Relaxed point defects in PbBe3O4 (P-62c)

Each is one defect in a periodic cell, named by the atoms that it adds and removes. Nearby atoms may have rearranged, and its site needn't be the most stable one. Unless it was free, the lattice is the bulk crystal's, which may come from another functional.

O in place of one Be atom (Be41O57Pb14, charge -1, atomic moments summing to 0.9 μB), relaxed in r2SCAN:
112
Lattice="-2.2992 3.9824 9.0386 6.8977 -3.9824 9.0386 2.2992 11.9472 0" pbc="T T T"
O 1.516 7.971 0.166
O 2.54 6.583 2.273
Pb 2.25 9.346 2.276
O 0.172 1.903 2.547
Be 2.361 6.633 3.886
Be 4.607 10.663 3.901
Be 0.051 2.517 4.032
O 3.853 4.007 4.445
O 1.552 7.967 4.447
O 1.557 0.038 4.537
Be 2.317 4.001 4.542
O 1.566 5.33 4.517
Be 0.013 7.955 4.544
Be 4.625 7.978 4.489
O 3.862 9.314 4.515
O 3.85 1.356 4.577
O 3.846 6.663 4.645
O 1.561 10.621 4.557
Be 2.317 11.963 4.6
O 1.539 2.695 4.69
O 1.553 13.27 4.859
Be 0.025 5.249 5.117
Be 4.624 5.303 5.143
Be 2.32 9.267 5.141
Be 2.325 1.341 5.196
O 0.021 5.03 6.703
Pb 6.901 6.543 6.749
Pb 2.352 6.632 6.749
O 6.546 9.126 6.666
Pb -0.016 10.673 6.734
O 2.298 1.339 6.832
Pb 0.086 2.605 6.821
Pb 4.594 2.656 6.784
O 4.592 5.214 6.779
O 2.34 9.137 6.775
Pb 4.581 10.565 6.755
Be 6.779 9.206 8.233
Be 0.068 5.295 8.306
Be 2.27 1.344 8.448
Be 6.952 1.492 8.358
Be 4.589 5.3 8.422
Be 2.3 9.29 8.402
Be -0.047 13.254 8.47
O 6.035 0.124 8.643
O -0.605 6.684 8.635
O 6.013 -2.779 8.681
O 6.062 10.611 8.839
O 1.527 10.637 8.949
O 1.491 2.681 9.05
O 1.543 5.314 9.021
O 6.119 5.332 9.028
O 3.806 6.65 8.972
Be 0.009 8.002 8.975
O -0.783 9.325 9.048
Be 4.475 0.023 9.066
O 3.762 1.381 9.102
O 6.114 2.686 9.082
O -0.786 4.05 9.1
Be 2.297 3.986 9.061
O 3.826 3.997 9.099
Be 6.886 4.013 9.101
O 8.431 6.617 9.11
Be 4.572 7.973 9.074
O 6.1 7.975 9.145
O 3.816 9.311 9.063
Be 2.286 11.962 9.056
O 3.813 11.969 9.119
O 1.508 13.29 9.074
O 1.544 8.031 9.185
Be 4.612 10.623 9.648
Be -0.029 2.676 9.679
Be 4.582 2.676 9.711
Be 2.289 6.631 9.673
Be 6.886 6.637 9.709
Be 0.04 10.615 9.692
O 5.738 -0.16 10.096
Pb 7.168 9.519 10.952
Pb -0.096 5.182 11.206
Pb 2.384 1.293 11.33
O -0.046 2.796 11.307
O 2.334 6.581 11.29
O 6.939 6.551 11.321
Pb 2.273 9.236 11.268
O 4.885 10.658 11.256
Pb 6.859 1.51 11.36
O 4.663 2.68 11.351
Pb 4.613 5.294 11.372
Be 2.304 6.629 12.909
Be 6.92 6.657 12.922
Be 4.687 10.61 12.882
Be 4.604 2.668 13.035
O 6.155 -0.022 13.319
O 3.845 11.952 13.352
Be 4.619 -0.003 13.523
O 3.82 1.314 13.548
O 1.544 2.679 13.534
O 3.848 6.655 13.509
Be 4.63 7.977 13.522
O 6.156 2.635 13.609
Be 2.318 4.003 13.577
O 3.85 4.028 13.552
O 6.153 5.309 13.582
O 6.16 7.959 13.556
O 3.868 9.317 13.559
O 6.147 10.628 13.668
Be 2.26 1.304 14.138
Be 4.617 5.34 14.202
Be 6.872 9.277 14.24
O 4.627 5.544 15.806
O 6.675 9.177 15.901
Pb 4.682 2.555 16.122
Be 6.871 11.94 18.013

O in place of one Be atom (Be41O57Pb14, charge -3, atomic moments summing to 0.9 μB), loosely relaxed in r2SCAN:
112
Lattice="-2.2992 3.9824 9.0386 6.8977 -3.9824 9.0386 2.2992 11.9472 0" pbc="T T T"
O 2.509 6.689 2.219
Pb 2.339 9.266 2.248
O 0.158 2.395 2.478
Be 2.326 6.618 3.818
Be 4.608 10.649 3.865
Be 0.063 2.57 4.059
O 3.878 3.965 4.419
O 1.561 10.597 4.41
O 1.55 0.031 4.52
O 3.867 1.343 4.545
O -0.73 3.935 4.477
Be 2.346 3.98 4.528
O 1.597 5.305 4.454
O 3.871 6.627 4.517
Be 0.02 7.908 4.529
O 1.561 7.938 4.463
Be 4.632 7.962 4.494
O 3.855 9.291 4.499
Be 2.312 11.932 4.546
O 1.567 2.675 4.718
O 1.555 13.245 4.715
Be 0.02 5.258 5.081
Be 4.619 5.278 5.12
Be 2.303 9.264 5.12
Be 2.354 1.327 5.186
O 0.245 5.063 6.702
O 4.51 5.255 6.738
Pb 2.313 6.554 6.695
Pb 6.921 6.638 6.717
O 2.245 9.24 6.737
O 6.656 9.271 6.723
O 2.428 1.309 6.819
Pb 4.602 2.611 6.842
Pb 0.045 2.69 6.79
Pb 4.646 10.612 6.783
Pb -0.035 10.655 6.768
Be 0.103 5.299 8.292
Be 6.813 9.236 8.345
Be 2.324 1.338 8.445
Be 6.894 1.449 8.401
Be 4.6 5.312 8.366
Be 2.321 9.287 8.355
Be -0.032 13.29 8.435
O -0.573 6.675 8.652
O 6.041 -2.775 8.766
O 6.083 0.161 8.888
O 6.144 5.322 8.917
Be 0.075 7.996 8.922
O 3.858 9.298 8.93
O 1.503 2.678 9.012
O -0.771 4.029 9.031
Be 2.309 3.98 9.035
O 3.84 4.008 9.022
Be 6.909 4.006 9.045
O 1.578 5.315 9.015
O 3.846 6.631 8.974
O 6.112 7.929 9.036
Be 4.599 7.956 8.998
O -0.712 9.323 8.964
O 1.577 10.624 8.994
O -0.755 11.943 9.048
Be 2.321 11.961 9.025
O 3.848 11.958 9.023
O 3.805 1.414 9.141
O 6.128 2.709 9.101
O 1.601 7.994 9.135
O 6.127 10.614 9.053
O 1.52 13.276 9.061
O 8.437 6.614 9.193
Be 4.602 0.046 9.43
Be 2.354 6.613 9.642
Be 4.591 10.601 9.645
Be -0.011 2.667 9.672
Be 4.615 2.732 9.714
Be 6.845 6.618 9.662
Be 0.036 10.621 9.656
O 4.677 -0.002 11.237
Pb 6.879 0.761 11.155
Pb -0.121 5.267 11.192
Pb 2.293 9.351 11.241
Pb 7.117 9.583 11.163
Pb 2.541 1.215 11.338
O -0.153 2.766 11.284
O 6.688 6.409 11.302
O 2.504 6.485 11.275
O 4.448 10.559 11.262
O 4.552 2.937 11.35
Pb 4.58 5.28 11.369
Be 2.348 6.605 12.914
Be 6.883 6.604 12.93
Be 4.612 10.571 12.88
Be 4.622 -0.005 13.096
Be 4.634 2.685 13.075
O 6.144 10.578 13.449
O 3.814 1.332 13.475
O 1.534 2.68 13.521
O 3.892 6.623 13.481
O 3.862 11.93 13.503
O 6.16 2.613 13.599
Be 2.325 3.991 13.571
O 3.855 4.029 13.628
O 6.173 5.277 13.639
O 6.169 7.925 13.602
Be 4.645 7.954 13.553
O 3.871 9.277 13.619
Be 2.306 1.337 14.153
Be 4.634 5.329 14.233
Be 6.882 9.309 14.189
O 4.65 5.595 15.82
O 6.739 9.381 15.854
Pb 4.534 2.717 16.321
Be 6.878 11.937 18.044

O in place of one Pb atom (Be42O57Pb13, charge -2), loosely relaxed in r2SCAN:
112
Lattice="-2.2992 3.9824 9.0386 6.8977 -3.9824 9.0386 2.2992 11.9472 0" pbc="T T T"
Be 0.059 0.093 0.419
O -0.014 0.64 2.274
O -0.028 2.159 2.272
O 2.22 6.634 2.262
Pb 2.372 9.308 2.282
Be 4.63 10.659 3.845
Be 2.311 6.66 3.898
Be 0.036 2.591 3.988
Be 2.342 12.044 4.144
O 1.569 10.643 4.299
O 1.578 -0.012 4.499
O 3.892 1.368 4.547
O 1.536 2.681 4.515
Be 2.314 3.982 4.49
O 3.852 3.997 4.463
O 3.859 6.656 4.462
O 1.563 7.991 4.538
Be 4.607 7.992 4.529
O 1.575 5.333 4.589
Be 0.037 7.985 4.56
O 3.852 9.321 4.614
O 1.551 13.313 4.677
Be 2.309 1.344 4.984
Be 0.026 5.3 5.127
Be 4.586 5.32 5.142
Be 2.289 9.358 5.129
Pb 4.546 2.57 6.709
Pb 4.545 10.748 6.653
O 2.329 1.344 6.76
O -0.057 5.281 6.764
O 4.471 5.318 6.758
Pb 2.273 6.55 6.814
Pb 6.933 6.698 6.782
O 6.888 9.325 6.755
O 2.181 9.492 6.761
Pb 0.016 10.629 6.798
Pb -0.011 2.691 6.861
Be 2.335 1.348 8.394
Be 6.908 1.317 8.427
Be 4.607 5.311 8.379
Be 2.296 9.336 8.393
Be 6.912 9.329 8.379
Be -0.011 13.362 8.456
Be 0.01 5.296 8.575
O 6.165 -2.616 8.916
O 6.171 5.336 8.934
O 3.881 1.34 8.989
Be 6.928 4.004 9.011
O 1.595 5.346 8.962
O -0.759 6.66 9.03
O 3.866 6.652 9.005
Be 0.018 7.971 9.031
O 1.555 7.988 9.026
Be 4.613 7.987 8.989
O 6.157 7.99 9.024
O -0.723 9.323 8.951
O 3.837 9.309 8.977
O -0.738 11.976 9.021
Be 2.312 11.979 9.036
O 3.849 11.979 9.039
O 1.555 13.305 8.955
O 3.844 -1.313 9.067
Be 4.628 0 9.096
O 1.578 2.669 9.071
O 6.187 2.661 9.095
O -0.715 3.972 9.094
Be 2.333 4.008 9.065
O 3.871 3.997 9.088
O 1.554 10.648 9.105
O 6.169 0.006 9.223
O 8.465 6.664 9.29
Be 6.942 -1.389 9.622
Be 4.594 10.626 9.632
Be 0.031 2.695 9.712
Be 4.63 2.659 9.67
Be 6.883 6.639 9.695
Be 2.312 6.654 9.682
Be 0.007 10.646 9.677
Pb 2.233 1.286 11.29
Pb 6.871 1.464 11.298
O 4.699 2.555 11.295
Pb 4.535 5.394 11.297
O 2.509 6.724 11.279
O 6.64 6.651 11.316
Pb 6.763 9.171 11.304
Pb 2.316 9.283 11.289
O 4.472 10.609 11.285
O 2.318 14.308 11.301
Be 4.625 2.664 12.915
Be 2.304 6.648 12.875
Be 6.886 6.643 12.935
Be 4.584 10.634 12.922
O 6.16 0.011 13.404
Be 4.62 0.013 13.494
O 1.572 2.681 13.511
O 6.182 2.664 13.519
Be 2.333 4.016 13.51
O 3.873 4.002 13.493
O 6.128 10.649 13.514
O 3.847 11.986 13.521
O 3.875 1.35 13.601
O 3.87 6.646 13.586
Be 4.618 7.98 13.614
O 6.16 7.996 13.616
O 3.849 9.312 13.619
O 6.177 5.335 13.697
Be 2.318 1.364 14.183
Be 4.606 5.297 14.228
Be 6.915 9.352 14.229
Pb 4.654 2.526 15.848
O 4.497 5.267 15.856
O 6.787 9.507 15.868

O in place of one Pb atom (Be42O57Pb13, charge -4), relaxed in r2SCAN:
112
Lattice="-2.2992 3.9824 9.0386 6.8977 -3.9824 9.0386 2.2992 11.9472 0" pbc="T T T"
Be 2.365 11.985 0.592
O -0.182 2.921 2.286
O 2.286 6.518 2.266
Pb 2.31 9.565 2.27
O 2.235 11.915 2.26
Be 4.653 10.644 3.846
Be 0.015 2.699 3.885
Be 2.307 6.654 3.882
Be 2.345 11.98 3.936
O 1.519 10.605 4.431
O 1.529 13.309 4.442
O 1.565 -0.03 4.479
O 3.868 1.369 4.505
O 1.518 2.684 4.501
Be 2.296 3.983 4.489
O 3.834 4.001 4.462
O 3.85 6.659 4.495
Be 4.603 7.993 4.536
O -0.769 4.006 4.632
O 1.546 5.326 4.59
Be 0.017 7.967 4.555
O 1.545 7.957 4.563
O 3.841 9.318 4.592
Be 2.283 1.34 4.948
Be 4.591 5.323 5.137
Be 2.282 9.325 5.139
Be 0.003 5.327 5.2
Pb 4.493 10.781 6.63
O 2.331 1.318 6.736
Pb 4.561 2.615 6.692
O 4.481 5.259 6.748
Pb 0.043 10.653 6.745
Pb -0.036 2.716 6.835
O 0.02 5.343 6.846
Pb 2.251 6.564 6.817
Pb 7.029 6.715 6.834
O 7.055 9.247 6.802
O 2.237 9.418 6.785
Be 2.319 1.349 8.38
Be 6.903 1.35 8.377
Be 4.599 5.304 8.363
Be 2.303 9.325 8.411
Be 6.931 9.311 8.438
Be 0.01 13.316 8.429
Be 0.005 5.302 8.63
O 6.143 5.314 8.931
O 3.832 -1.307 9.012
Be 4.608 0.009 9.008
O 6.142 0.021 8.973
O 3.853 1.347 9.001
O 1.567 2.674 9.009
O 6.15 2.668 9.029
Be 6.918 3.991 8.995
O 1.585 5.346 9.036
O 3.858 6.648 8.989
O 1.541 7.986 9.029
Be 4.614 7.982 9.015
O 6.148 7.965 8.999
O -0.752 9.311 8.989
O 3.832 9.3 9.043
O -0.749 11.947 8.991
Be 2.305 11.978 9.049
O 3.841 11.976 9.011
O 1.552 13.303 8.986
O 6.15 -2.605 9.125
O -0.722 3.959 9.102
Be 2.317 4.009 9.064
O 3.852 3.994 9.063
O 8.417 6.636 9.095
O -0.774 6.666 9.086
Be 0.004 7.975 9.061
O 1.549 10.645 9.082
Be 4.609 10.626 9.649
Be 6.921 -1.275 9.746
Be 0.055 2.686 9.711
Be 4.622 2.667 9.668
Be 6.866 6.617 9.668
Be 2.309 6.658 9.698
Be 0.002 10.638 9.688
Pb 2.278 1.257 11.296
Pb 6.891 1.366 11.305
O 4.674 2.631 11.296
Pb 4.555 5.347 11.287
O 6.675 6.528 11.291
O 2.502 6.764 11.278
Pb 7.177 9.241 11.306
Pb 2.315 9.318 11.295
O 4.471 10.725 11.291
O 2.428 14.316 11.307
Be 4.614 2.669 12.931
Be 6.869 6.616 12.92
Be 2.295 6.654 12.857
Be 4.595 10.638 12.922
O 3.844 1.35 13.546
Be 2.313 4.019 13.539
O 3.846 4.002 13.524
Be 4.603 0.021 13.569
O 1.555 2.684 13.63
O 6.145 2.662 13.587
O 6.148 5.312 13.635
O 3.851 6.652 13.571
Be 4.612 7.983 13.567
O 6.146 7.969 13.601
O 3.837 9.307 13.562
O 6.119 10.652 13.566
O 3.842 11.988 13.576
Be 2.339 1.354 14.215
Be 4.604 5.308 14.201
Be 6.938 9.321 14.159
O 4.568 5.336 15.807
O 6.918 9.396 15.81
Pb 4.656 2.576 15.955

O in place of one Pb atom (Be42O57Pb13, charge -3, atomic moments summing to 0.9 μB), relaxed in r2SCAN:
112
Lattice="-2.2992 3.9824 9.0386 6.8977 -3.9824 9.0386 2.2992 11.9472 0" pbc="T T T"
Be 2.373 11.992 0.589
O -0.126 3.017 2.289
O 2.053 6.501 2.265
Pb 2.328 9.584 2.27
O 2.246 11.924 2.257
Be 0.023 2.72 3.914
Be 2.264 6.647 3.918
Be 4.653 10.64 3.859
Be 2.352 11.991 3.937
O 3.838 6.654 4.42
O 1.518 10.612 4.422
O 1.527 13.324 4.412
O 1.568 -0.03 4.481
O 3.878 1.363 4.509
O 1.52 2.68 4.516
Be 2.301 3.975 4.498
O 3.837 3.99 4.469
Be 4.591 7.991 4.52
O -0.768 4.015 4.629
O 1.547 5.317 4.605
Be 0.023 7.972 4.565
O 1.547 7.96 4.602
O 3.835 9.318 4.605
Be 2.284 1.337 4.954
Be 4.577 5.322 5.13
Be 0.012 5.321 5.213
Be 2.28 9.338 5.155
Pb 4.491 10.786 6.641
O 2.337 1.313 6.74
Pb 4.544 2.585 6.677
O 4.461 5.289 6.744
Pb 0.049 10.671 6.729
Pb 2.248 6.558 6.843
Pb 7.034 6.725 6.833
O 7.068 9.243 6.804
O 2.226 9.488 6.806
Pb -0.031 2.716 6.858
O 0.024 5.343 6.852
Be 2.323 1.349 8.383
Be 6.901 1.339 8.351
Be 4.603 5.304 8.362
Be 2.292 9.336 8.43
Be 6.934 9.318 8.439
Be 0.012 13.322 8.423
Be 0.01 5.3 8.632
O 6.147 5.314 8.93
O 3.828 -1.311 9.018
Be 4.607 0.002 9.009
O 6.143 0.026 8.986
O 3.861 1.342 8.993
O 1.572 2.671 9.018
O 6.172 2.658 9.027
Be 6.923 3.994 8.98
O 1.597 5.343 9.036
O 3.866 6.644 9.002
Be 0.008 7.971 9.045
O 1.544 7.982 9.021
Be 4.614 7.984 9.016
O 6.149 7.973 8.997
O -0.753 9.305 8.955
O 3.836 11.978 9.026
O 1.551 13.305 8.99
O 6.154 -2.592 9.149
O -0.714 3.957 9.104
Be 2.329 4.003 9.076
O 3.867 3.986 9.096
O 8.42 6.642 9.1
O -0.772 6.665 9.073
O 3.822 9.298 9.066
Be 2.297 11.977 9.077
O 1.535 10.645 9.168
Be 4.647 2.644 9.635
Be 4.607 10.627 9.646
Be 6.932 -1.255 9.727
Be 0.061 2.683 9.712
Be 6.869 6.623 9.653
Be 2.315 6.659 9.694
Be -0.042 10.632 9.655
Pb 2.259 1.238 11.296
Pb 6.871 1.368 11.294
O 4.803 2.528 11.286
Pb 4.555 5.388 11.273
O 6.663 6.586 11.287
O 2.525 6.769 11.278
Pb 7.14 9.183 11.304
Pb 2.357 9.289 11.298
O 4.453 10.717 11.295
O 2.419 14.293 11.313
Be 4.638 2.649 12.943
Be 6.87 6.622 12.923
Be 2.3 6.65 12.861
Be 4.59 10.639 12.932
Be 2.32 4.009 13.522
O 3.856 3.992 13.457
Be 4.602 0.019 13.571
O 3.85 1.351 13.55
O 1.556 2.68 13.629
O 6.165 2.654 13.574
O 6.151 5.314 13.63
O 3.859 6.648 13.559
Be 4.612 7.984 13.568
O 6.149 7.979 13.596
O 3.826 9.304 13.551
O 6.112 10.655 13.562
O 3.835 11.989 13.571
Be 2.341 1.357 14.217
Be 4.602 5.297 14.181
Be 6.942 9.337 14.155
O 4.529 5.296 15.785
O 6.934 9.408 15.803
Pb 4.651 2.564 15.956
O 6.151 7.968 18.005

Be in place of one O atom (Be43O55Pb14, charge +2), loosely relaxed in r2SCAN:
112
Lattice="-2.2992 3.9824 9.0386 6.8977 -3.9824 9.0386 2.2992 11.9472 0" pbc="T T T"
Be 2.167 11.966 0.468
O -0.002 2.842 2.253
O 2.336 6.613 2.257
Pb 2.124 9.135 2.265
Be 1.444 -0.348 2.432
Be -0.039 2.708 3.892
Be 2.288 6.618 3.877
O 1.471 -0.041 4.021
Be 4.693 10.465 3.955
O 3.819 3.996 4.403
Be 2.249 11.948 4.421
O 3.805 1.342 4.453
Be 2.287 4.003 4.519
O 1.512 5.324 4.541
Be 4.603 7.948 4.526
O 1.521 7.977 4.463
O 1.537 13.3 4.536
O 1.497 2.669 4.561
O 3.811 6.636 4.587
O 3.837 9.278 4.57
O 1.507 10.63 4.609
Be 2.312 1.354 5.067
Be 4.611 5.28 5.125
Be -0.017 5.319 5.166
Be 2.295 9.292 5.162
O 2.109 1.14 6.669
Pb -0.008 2.592 6.717
Pb 4.662 2.653 6.741
O 4.608 5.191 6.744
Pb 2.462 6.679 6.687
O -0.079 5.271 6.8
Pb 6.955 6.634 6.798
O 2.293 9.194 6.786
O 6.914 9.185 6.8
Pb 0.011 10.614 6.759
Pb 4.614 10.554 6.848
Be 0.175 5.65 8.238
Be 2.258 1.285 8.334
Be 6.857 1.338 8.376
Be 4.592 5.294 8.372
Be 2.28 9.278 8.407
Be 6.912 9.269 8.422
Be -0.006 13.286 8.422
O 3.814 -1.324 8.947
O 1.479 2.669 8.939
O 6.077 2.687 8.938
O -0.792 6.7 8.949
O 3.822 6.661 8.888
Be 4.562 0.018 8.966
O 6.088 0.031 9.031
O 3.778 1.342 8.952
Be 2.254 4.004 9.038
Be 6.869 3.999 9.013
O 6.118 5.335 9.012
O 8.451 6.67 9.038
Be 4.601 7.976 9.038
Be -0.016 8.053 9.01
O -0.813 9.339 9.021
O 1.489 10.611 8.958
Be 2.283 11.901 9.003
O 1.537 13.262 9.031
O 6.141 -2.639 9.116
O 3.787 4.016 9.092
O 8.407 4.019 9.118
O 1.481 5.345 9.05
O 1.51 7.985 9.103
O 6.134 7.987 9.137
O 3.818 9.301 9.066
O 3.814 11.941 9.067
Be 4.566 2.665 9.623
Be 2.366 6.674 9.637
Be 6.81 -1.262 9.655
Be 6.871 6.625 9.691
Be -0.013 10.622 9.665
Be 4.611 10.616 9.67
Be 0.216 2.277 9.755
Pb -0.059 5.938 11.155
Pb 2.53 1.196 11.341
Pb 6.872 1.363 11.293
O 0.12 2.482 11.3
O 4.631 2.555 11.267
Pb 4.602 5.284 11.292
O 6.912 6.542 11.315
O 2.556 6.711 11.261
Pb 2.315 9.266 11.304
Pb 6.842 9.285 11.336
O 4.768 10.637 11.3
Be 4.602 2.659 12.912
Be 2.337 6.644 12.898
Be 6.88 6.619 12.944
Be 4.61 10.611 12.949
O 3.811 1.329 13.543
Be 2.277 3.996 13.527
O 3.816 3.991 13.475
Be 4.594 7.969 13.544
O 6.131 7.983 13.496
O 3.82 9.293 13.504
O 3.834 11.948 13.511
Be 4.59 0.002 13.607
O 6.116 0.016 13.582
O 6.101 2.664 13.604
Be 6.878 3.986 13.586
O 6.119 5.318 13.599
O 3.816 6.649 13.633
O 6.121 10.622 13.641
O 1.519 2.66 13.665
Be 2.288 1.3 14.215
Be 4.584 5.298 14.189
Be 6.887 9.28 14.209
Pb 4.552 2.646 15.778
O 4.531 5.248 15.803
O 6.882 9.22 15.837

Be in place of one O atom (Be43O55Pb14, charge +4), loosely relaxed in r2SCAN:
112
Lattice="-2.2992 3.9824 9.0386 6.8977 -3.9824 9.0386 2.2992 11.9472 0" pbc="T T T"
O 2.178 6.73 2.245
Pb 2.412 9.185 2.265
O 1.796 13.128 3.582
Be 2.28 6.645 3.916
Be 4.638 10.626 3.896
Be 0.052 2.583 4.077
O 3.832 1.293 4.405
O -0.763 3.859 4.437
O 1.528 5.29 4.437
O 3.807 9.305 4.413
Be 2.38 11.905 4.414
O 1.539 2.628 4.478
Be 2.303 3.975 4.523
O 3.809 6.632 4.53
O 3.832 3.952 4.609
O 1.535 7.974 4.571
Be 4.557 7.975 4.562
O 1.533 10.667 4.649
O 1.575 -0.031 4.677
Be 0.049 5.266 5.118
Be 2.359 1.338 5.158
Be 4.597 5.31 5.166
Be 2.305 9.301 5.174
O 0.105 5.225 6.733
Pb 4.498 10.726 6.698
O 2.468 1.41 6.761
Pb 4.62 2.687 6.765
O 4.729 5.341 6.805
Pb 2.325 6.671 6.779
O 2.434 9.285 6.801
Pb 0.053 10.625 6.796
Pb 0.05 2.716 6.918
Pb 6.813 6.713 6.857
O 7.034 9.325 6.868
Be 6.568 9.33 8.327
Be 2.356 1.339 8.375
Be 6.937 1.287 8.384
Be 0.049 5.29 8.36
Be 4.622 5.321 8.436
Be 2.305 9.284 8.425
Be 0.011 13.281 8.355
O -0.71 3.933 8.886
O 8.435 6.674 8.88
O 3.797 11.961 8.871
O 1.55 2.646 9.005
Be 2.329 3.978 9.024
O 3.865 3.971 9.013
O -0.768 6.601 8.983
O 3.809 6.622 9.013
O 1.527 7.944 8.986
Be 0 7.952 9.006
O 6.095 7.967 8.986
O 1.512 10.619 9.021
Be 2.269 11.959 9
O 6.141 -0.129 9.082
Be 4.599 -0.033 9.095
O 3.845 1.298 9.125
O 6.174 2.62 9.057
Be -2.209 3.926 9.111
Be 6.911 3.994 9.067
O 1.53 5.289 9.105
Be 4.539 7.947 9.055
O -0.775 9.27 9.083
O 6.076 10.602 9.135
O 1.516 13.292 9.109
O 3.796 9.285 9.206
O 6.156 5.34 9.268
Be 6.951 -1.41 9.432
Be 4.629 2.641 9.649
Be -0.017 10.632 9.626
Be 4.438 10.723 9.616
Be 0.035 2.664 9.685
Be 2.302 6.644 9.66
Be 7.006 6.712 9.672
O 6.397 -2.809 9.929
Pb 2.332 1.45 11.299
Pb 6.969 1.487 11.256
O 4.652 2.747 11.288
O 0.052 2.81 11.303
Pb 4.556 5.208 11.286
Pb 0.196 5.29 11.293
O 2.272 6.692 11.299
O 7.42 7.096 11.285
Be 8.338 8.414 11.276
Pb 2.171 9.244 11.304
Pb 6.1 9.44 11.332
O 4.347 10.892 11.323
Be 4.623 2.635 12.896
Be 2.308 6.636 12.933
Be 6.988 6.717 12.936
Be 4.424 10.722 13.015
O 6.147 5.338 13.325
O 3.796 9.283 13.444
Be 4.597 -0.036 13.521
O 3.843 1.302 13.521
O 6.15 2.633 13.548
Be 6.906 4.001 13.504
O 6.076 10.594 13.516
O 1.551 2.632 13.598
Be 2.318 3.961 13.566
O 3.863 3.953 13.579
O 3.809 6.611 13.606
Be 4.54 7.938 13.563
O 6.091 7.972 13.561
O 3.786 11.954 13.77
Be 4.632 5.318 14.16
Be 2.317 1.338 14.251
Be 6.568 9.285 14.29
Pb 4.648 2.721 15.65
O 7.048 9.234 15.742
O 4.712 5.193 15.797
O 6.141 7.969 17.979

Be in place of one O atom (Be43O55Pb14, charge -2), loosely relaxed in r2SCAN:
112
Lattice="-2.2992 3.9824 9.0386 6.8977 -3.9824 9.0386 2.2992 11.9472 0" pbc="T T T"
O 1.547 7.961 0.024
Be 2.353 11.928 0.203
Pb 1.79 1.293 2.266
O 2.248 6.486 2.258
Pb 2.34 9.6 2.297
Be 2.327 6.633 3.845
Be 4.66 10.605 3.913
Be -0.03 2.608 4.153
O -0.765 3.956 4.497
Be 2.314 3.961 4.48
O 3.846 3.969 4.464
O 1.55 5.287 4.528
O 3.846 6.64 4.503
Be 0.037 7.943 4.505
O 1.565 7.953 4.519
Be 4.601 7.971 4.543
O 1.553 10.605 4.495
Be 2.311 11.955 4.451
O 1.567 -0.027 4.562
O 3.878 1.339 4.606
O 1.523 2.639 4.555
O 3.852 9.305 4.572
O 1.572 13.273 4.762
Be 0.028 5.277 5.13
Be 4.588 5.312 5.133
Be 2.332 1.317 5.159
Be 2.308 9.279 5.162
Pb 4.628 2.646 6.738
O 0.003 5.257 6.733
O 2.313 1.332 6.785
O 4.504 5.272 6.752
Pb 2.326 6.59 6.777
Pb 6.949 6.635 6.775
O 7.089 9.301 6.825
O 2.298 9.361 6.789
Pb -0.005 10.634 6.816
Pb 4.552 10.647 6.787
Pb 0.007 2.629 6.909
Be 2.329 1.342 8.4
Be 6.9 1.357 8.353
Be 0.04 5.302 8.353
Be 4.599 5.302 8.374
Be 2.301 9.316 8.414
Be 6.907 9.318 8.437
Be -0.013 13.268 8.44
O 6.125 0.005 8.9
O 1.577 5.334 8.908
O 6.151 5.308 8.95
O -0.748 6.659 8.872
Be 4.59 -0.007 9.017
O 3.842 1.329 9.041
O 1.56 2.669 9.028
O 6.143 2.653 9.013
O -0.717 3.972 9.005
Be 2.326 4.005 9.03
O 3.855 3.99 9.047
Be 6.913 3.974 9.041
O 3.848 6.645 8.987
Be 0.03 7.98 8.998
O 1.555 7.976 9.041
O 6.162 7.951 8.981
O -0.762 9.294 8.989
O 3.841 9.326 9.033
O 6.108 10.625 9.011
O 3.827 11.973 8.978
O 1.549 13.302 9.012
O 8.437 6.648 9.051
Be 4.605 7.977 9.069
O 1.538 10.635 9.06
Be 2.295 11.96 9.051
O 6.155 -2.618 9.23
Be 6.963 -1.22 9.368
Be 6.908 6.586 9.64
Be 0.067 2.654 9.706
Be 4.633 2.663 9.678
Be 2.293 6.617 9.661
Be 0.02 10.625 9.715
Be 4.582 10.699 9.662
Be 6.18 -2.575 10.897
Pb 7.058 1.203 11.261
Pb 2.357 1.384 11.306
O 0.096 2.523 11.321
O 4.615 2.654 11.276
Pb 4.56 5.407 11.271
O 6.856 6.458 11.296
O 2.423 6.646 11.269
Pb 6.109 8.853 11.345
Pb 2.467 9.151 11.29
O 4.501 10.876 11.313
Be 4.647 2.653 12.844
Be 2.289 6.599 12.879
Be 6.919 6.567 12.965
Be 4.57 10.696 12.963
Be 4.598 -0.032 13.513
O 3.862 1.323 13.54
O 3.843 6.632 13.545
Be 4.604 7.967 13.501
O 6.152 2.633 13.554
O 1.564 2.66 13.631
Be 2.326 3.991 13.581
O 3.87 3.966 13.572
O 6.165 5.285 13.613
O 3.839 9.317 13.604
O 6.108 10.607 13.592
O 6.164 7.916 13.656
O 3.836 11.976 13.657
Be 2.335 1.336 14.235
Be 4.625 5.329 14.179
Be 6.905 9.291 14.238
Pb 4.648 2.643 15.63
O 4.609 5.384 15.787
O 6.819 9.318 15.866
